Relaxed surfaces of NiPt5MgAu3 (C2/m)

Miller indices refer to the conventional cell with roughly a = 9.6 Å, b = 5.5 Å, c = 12.0 Å, beta = 105.5°. A slab's termination, or an adsorbate's site, needn't be the most stable one. Unless it was free, the lattice is the bulk crystal's, which may come from another functional.

A (001) slab (12 Au, 4 Mg, 4 Ni and 20 Pt atoms), relaxed in r2SCAN:
40
Lattice="5.5942 0 0 -2.781 4.854 0 0 0 34.942" pbc="T T F"
Au 1.499 0.758 7.131
Au 4.288 0.757 7.11
Au 2.9 3.176 7.131
Pt 0.117 3.174 7.37
Mg 2.885 1.57 9.444
Pt -1.331 4.014 9.548
Pt 0.1 1.565 9.635
Pt 1.505 3.989 9.635
Ni 0 0 11.732
Pt 2.791 0.006 11.725
Ni 1.406 2.428 11.725
Pt 4.195 2.429 11.725
Pt 1.317 0.865 13.832
Pt 2.717 3.282 13.832
Pt 4.148 0.838 13.895
Mg -0.064 3.279 13.958
Pt 2.735 1.657 16.137
Au -0.057 1.647 16.258
Au -1.456 4.086 16.287
Au 1.355 4.085 16.258
Au 2.772 0.021 18.684
Au 1.391 2.436 18.655
Au 4.173 2.438 18.684
Pt 5.574 0.012 18.805
Pt 4.162 0.83 21.047
Mg -0.002 3.243 20.984
Pt 1.399 0.804 21.11
Pt 2.811 3.241 21.11
Pt -0.076 1.662 23.217
Ni 2.715 1.668 23.21
Ni -1.472 4.095 23.217
Pt 1.333 4.093 23.217
Pt 2.615 0.104 25.307
Pt 4.023 2.534 25.307
Pt 1.265 2.509 25.394
Mg 5.424 0.099 25.499
Pt -0.183 3.348 27.572
Au 1.216 0.91 27.811
Au 4.021 0.912 27.832
Au 2.628 3.346 27.811
